Relaxed structures: In0.3125Ga0.6875As0.5625Sb0.4375/In0.25Al0.75As on In0.25Al0.75As(001)

Each layer is strained to the substrate's lattice, and an alloy is one quasirandom cell.

Bulk In0.3125Ga0.6875As0.5625Sb0.4375, strained in its (001) plane (9 As, 11 Ga, 5 In and 7 Sb atoms), relaxed in r2SCAN+rVV10:
32
Lattice="8.1614 0 0 0 8.1614 0 0 0 12.3769" pbc="T T T"
Ga 4.005 4.096 0.653
Ga 3.991 8.145 0.664
Ga 0.113 0.069 0.765
Ga 0.106 3.993 0.755
As 2.099 0.041 2.22
As 2.089 4.045 2.211
Sb 6.104 4.112 2.169
Sb 6.089 8.125 2.188
Ga 2.074 6.129 3.577
Ga 2.135 2.041 3.712
Ga 6.104 6.105 3.768
In 5.976 2.054 3.954
Sb 0.048 6.161 5.212
Sb 4.045 6.069 5.309
Sb 0.132 2.008 5.375
As 3.89 2.109 5.454
Ga 3.987 4.032 6.942
In 4.074 0.059 7.048
In 0.099 4.146 7.057
In 8.139 8.105 7.174
Sb 6.007 4.053 8.632
As 2.18 4.162 8.567
As 2.073 8.072 8.669
As 6.068 0.03 8.775
Ga 2.158 6.096 10.041
In 2.054 2.061 10.111
Ga 5.996 6.18 10.174
Ga 6.108 1.987 10.269
Sb 0.056 6.107 11.589
As 4.014 6.129 11.614
As 4.115 2.031 11.694
As 8.132 2.032 11.685

A superlattice of the two layers (17 Al, 36 As, 18 Ga, 13 In and 12 Sb atoms), relaxed in r2SCAN:
96
Lattice="8.1614 0 0 0 8.1614 0 0 0 35.8575" pbc="T T T"
Ga 4.028 0.002 0.704
Ga 0.076 0.025 0.773
Ga 0.095 4.064 0.751
Ga 4.02 4.087 0.758
As 2.089 0.033 2.207
As 2.064 4.065 2.237
Sb 6.132 4.102 2.233
Sb 6.096 8.147 2.253
Ga 2.076 6.143 3.601
Ga 2.111 2.038 3.706
Ga 6.108 6.109 3.804
In 6 2.062 4.027
Sb 0.053 6.17 5.24
Sb 4.046 6.069 5.332
Sb 0.157 2.008 5.425
As 3.872 2.11 5.459
Ga 3.981 4.029 6.957
In 4.07 0.064 7.063
In 0.105 4.157 7.083
In 8.141 8.1 7.207
Sb 6.004 4.049 8.647
As 2.185 4.165 8.589
As 2.076 8.072 8.69
As 6.064 0.033 8.79
In 2.056 2.062 10.124
Ga 2.159 6.098 10.058
Ga 5.994 6.18 10.182
Ga 6.108 1.985 10.289
Sb 0.058 6.1 11.6
As 4.013 6.135 11.62
As 4.113 2.019 11.708
As 8.137 2.036 11.697
Ga 4.006 4.098 13.015
Ga 0.13 0.067 13.14
Ga 3.986 8.135 13.066
Ga 0.107 3.99 13.155
Sb 6.084 4.118 14.539
Sb 6.111 8.107 14.548
As 2.09 0.03 14.63
As 2.114 4.042 14.585
Ga 2.08 6.103 15.979
Ga 2.156 2.052 16.098
Ga 6.109 6.106 16.142
In 5.953 2.039 16.284
Sb 0.041 6.021 17.609
Sb 0.105 2.12 17.695
Sb 4.06 6.121 17.699
As 3.92 2.033 17.852
Al 4.064 0.065 19.291
Al 4.064 4.011 19.283
In 8.144 8.13 19.349
Al 8.154 4.09 19.367
As 2.049 4.092 20.669
As 5.994 0.022 20.838
As 6.089 4.059 20.756
As 2.143 8.154 20.755
Al 6.099 2.054 22.247
Al 6.082 6.108 22.185
In 2.045 2.062 22.286
In 2.07 6.101 22.303
As 8.022 6.121 23.695
As 4.183 2.049 23.777
As 8.046 2.041 23.751
As 4.219 6.11 23.757
Al 4.127 4.092 25.124
Al 8.102 4.101 25.108
Al 4.13 8.148 25.128
Al 8.106 8.141 25.111
As 2.042 4.178 26.414
As 2.036 8.064 26.437
As 6.122 0.001 26.574
As 6.108 4.081 26.552
In 2.065 2.052 27.946
Al 6.107 2.055 27.935
Al 2.06 6.107 27.931
Al 6.109 6.108 27.933
As 8.148 6.026 29.277
As 8.046 2.137 29.372
As 4.107 6.122 29.364
As 4.209 2.039 29.463
Al 4.148 4.105 30.806
Al 8.1 4.105 30.796
Al 4.158 8.139 30.81
In 8.086 8.138 30.807
As 2.037 4.086 32.037
As 2.14 0.001 32.131
As 6.13 4.11 32.322
As 6.024 8.143 32.425
In 2.062 2.069 33.664
In 2.037 6.099 33.669
Al 6.114 2.068 33.759
Al 6.118 6.103 33.809
As 8.118 2.042 35.199
As 4.142 2.07 35.218
As 4.115 6.1 35.22
As 8.127 6.127 35.244
